Relaxed structures from a DFT study of an adatom of W on free-standing monolayer WSi2N4

They can include metastable forms and reference structures, such as a clean host or a free molecule. Learned potentials proposed many of the starting structures, and made any amorphous part.

A slab (N144Si72W37, charge -2, net moment 4 μB), relaxed in rev-vdW-DF2:
253
Lattice="17.4433 0 0 -8.7216 15.1063 0 0 0 23" pbc="T T F"
N 15.99 0.846 6.349
N 5.809 13.425 6.349
N 8.727 13.425 6.349
N 1.454 0.839 6.37
N 4.36 0.839 6.372
N 7.268 0.839 6.371
N 10.176 0.839 6.372
N 13.082 0.839 6.37
N 0 3.358 6.369
N 2.907 3.357 6.372
N 5.814 3.357 6.371
N 8.722 3.357 6.371
N 11.629 3.357 6.372
N 14.536 3.358 6.369
N -1.454 5.875 6.37
N 1.454 5.875 6.37
N 4.361 5.875 6.371
N 7.268 5.875 6.371
N 10.175 5.875 6.371
N 13.082 5.875 6.37
N -2.907 8.392 6.37
N 0 8.392 6.37
N 2.907 8.392 6.37
N 5.815 8.393 6.372
N 8.721 8.393 6.372
N 11.629 8.392 6.37
N -4.36 10.91 6.37
N -1.454 10.91 6.37
N 1.453 10.91 6.37
N 4.36 10.909 6.369
N 7.268 10.91 6.37
N 10.176 10.909 6.369
N -5.813 13.427 6.369
N -2.907 13.428 6.37
N 0 13.428 6.37
N 2.906 13.427 6.369
Si 7.268 14.267 6.85
Si -0.003 1.677 6.886
Si 2.904 1.677 6.886
Si 5.813 1.678 6.882
Si 8.723 1.678 6.882
Si 11.632 1.677 6.886
Si 14.539 1.677 6.886
Si -1.454 4.194 6.883
Si 1.452 4.195 6.883
Si 4.359 4.195 6.882
Si 7.268 4.196 6.882
Si 10.177 4.195 6.882
Si 13.085 4.195 6.883
Si -2.907 6.713 6.881
Si 0 6.713 6.881
Si 2.907 6.714 6.882
Si 5.814 6.716 6.882
Si 8.722 6.716 6.882
Si 11.629 6.714 6.882
Si -4.361 9.232 6.881
Si -1.454 9.232 6.881
Si 1.454 9.232 6.881
Si 4.361 9.234 6.883
Si 7.268 9.235 6.885
Si 10.175 9.234 6.883
Si -2.908 11.749 6.881
Si 0.001 11.749 6.881
Si -5.816 11.75 6.883
Si 2.909 11.75 6.883
Si 5.815 11.753 6.886
Si 8.721 11.753 6.886
Si -7.271 14.266 6.886
Si -4.363 14.266 6.883
Si -1.454 14.266 6.882
Si 1.456 14.266 6.883
Si 4.364 14.266 6.886
N -0.003 1.679 8.618
N 2.906 1.678 8.622
N 5.814 1.678 8.62
N 8.722 1.678 8.62
N 11.63 1.678 8.622
N 14.539 1.679 8.618
N -1.454 4.197 8.619
N 1.452 4.195 8.62
N 4.36 4.196 8.62
N 7.268 4.196 8.619
N 10.176 4.196 8.62
N 13.084 4.195 8.62
N -2.907 6.714 8.619
N 0 6.714 8.619
N 2.907 6.714 8.619
N 5.815 6.715 8.62
N 8.721 6.715 8.62
N 11.63 6.714 8.619
N -4.36 9.232 8.619
N -1.454 9.232 8.619
N 1.453 9.232 8.619
N 4.361 9.233 8.62
N 7.268 9.233 8.622
N 10.175 9.233 8.62
N -5.813 11.749 8.619
N -2.907 11.749 8.619
N 0 11.749 8.619
N 2.906 11.749 8.619
N 5.812 11.752 8.618
N 8.724 11.752 8.618
N -7.269 14.264 8.618
N -4.362 14.267 8.62
N -1.454 14.266 8.619
N 1.455 14.267 8.62
N 4.362 14.264 8.618
N 7.268 14.267 8.573
W 5.813 -0.001 9.873
W 8.723 -0.001 9.873
W 1.449 2.513 9.877
W 4.358 2.516 9.874
W 7.268 2.517 9.873
W 10.178 2.516 9.874
W 13.087 2.513 9.877
W 15.99 2.514 9.876
W -2.906 5.034 9.874
W -0.001 5.034 9.874
W 2.905 5.035 9.873
W 5.814 5.036 9.873
W 8.722 5.036 9.873
W 11.631 5.035 9.873
W -4.36 7.553 9.873
W -1.454 7.553 9.873
W 1.453 7.553 9.873
W 4.361 7.555 9.873
W 7.268 7.556 9.874
W 10.175 7.555 9.873
W -5.815 10.072 9.874
W -2.907 10.071 9.873
W 0 10.071 9.873
W 2.908 10.072 9.874
W 5.816 10.077 9.876
W 8.72 10.077 9.876
W -4.362 12.589 9.874
W -1.454 12.588 9.873
W 1.455 12.589 9.874
W 4.364 12.59 9.876
W 7.268 12.62 9.868
W 10.172 12.59 9.876
W -5.821 15.105 9.877
W 2.913 15.105 9.877
W 5.842 15.091 9.868
W 8.694 15.091 9.868
N 7.268 14.267 11.048
N -0.011 1.667 11.133
N 2.905 1.677 11.128
N 5.814 1.678 11.125
N 8.722 1.678 11.125
N 11.631 1.677 11.128
N 14.547 1.667 11.133
N -1.454 4.198 11.126
N 1.454 4.197 11.126
N 4.36 4.196 11.125
N 7.268 4.196 11.125
N 10.176 4.196 11.125
N 13.082 4.197 11.125
N -2.907 6.715 11.126
N 0 6.715 11.126
N 2.907 6.714 11.125
N 5.814 6.714 11.125
N 8.722 6.714 11.125
N 11.629 6.714 11.125
N -4.36 9.231 11.126
N -1.454 9.232 11.126
N 1.453 9.231 11.126
N 4.36 9.231 11.125
N 7.268 9.235 11.128
N 10.176 9.231 11.125
N -5.813 11.748 11.126
N -2.907 11.749 11.126
N 0 11.749 11.126
N 2.905 11.748 11.126
N 5.819 11.765 11.133
N 8.717 11.765 11.133
N -7.284 14.263 11.134
N -4.36 14.267 11.126
N -1.454 14.267 11.125
N 1.453 14.267 11.126
N 4.376 14.263 11.134
Si -0.031 1.641 12.882
Si 14.567 1.641 12.882
Si 2.892 1.67 12.873
Si 5.81 1.676 12.869
Si 8.726 1.676 12.869
Si 11.644 1.67 12.873
Si -1.454 4.183 12.874
Si 1.445 4.187 12.869
Si 4.356 4.194 12.869
Si 7.268 4.196 12.868
Si 10.18 4.194 12.869
Si 13.091 4.187 12.869
Si -2.907 6.71 12.87
Si -0.001 6.71 12.87
Si 2.906 6.715 12.869
Si 5.814 6.719 12.869
Si 8.722 6.719 12.869
Si 11.63 6.715 12.869
Si -4.364 9.234 12.87
Si -1.454 9.232 12.87
Si 1.456 9.234 12.87
Si 4.365 9.243 12.869
Si 7.268 9.249 12.873
Si 10.171 9.243 12.869
Si -5.826 11.756 12.874
Si -2.911 11.751 12.87
Si 0.004 11.751 12.87
Si 2.919 11.756 12.874
Si 5.831 11.795 12.882
Si 8.705 11.795 12.882
Si -7.316 14.259 12.882
Si -4.373 14.265 12.869
Si -1.454 14.266 12.869
Si 1.466 14.265 12.869
Si 4.408 14.259 12.882
N 1.447 0.836 13.375
N 4.358 0.839 13.369
N 7.268 0.84 13.369
N 10.178 0.839 13.369
N 13.089 0.836 13.375
N 0.001 3.351 13.362
N 2.906 3.355 13.369
N 5.814 3.357 13.369
N 8.722 3.357 13.369
N 11.63 3.355 13.369
N 14.535 3.351 13.362
N -1.454 5.873 13.37
N 1.454 5.873 13.369
N 4.361 5.875 13.369
N 7.268 5.875 13.369
N 10.175 5.875 13.369
N 13.082 5.873 13.369
N -2.908 8.392 13.37
N 0.001 8.392 13.37
N 2.909 8.393 13.369
N 5.816 8.395 13.369
N 8.72 8.395 13.369
N 11.627 8.393 13.369
N -4.363 10.911 13.37
N -1.454 10.911 13.37
N 1.455 10.911 13.37
N 4.366 10.912 13.362
N 7.268 10.917 13.375
N 10.17 10.912 13.362
N -5.819 13.432 13.362
N -2.908 13.429 13.369
N 0.001 13.429 13.369
N 2.912 13.432 13.362
N 15.99 0.856 13.461
N 5.8 13.42 13.461
N 8.736 13.419 13.461
Si 7.268 14.267 14.159
W 7.271 14.266 16.651
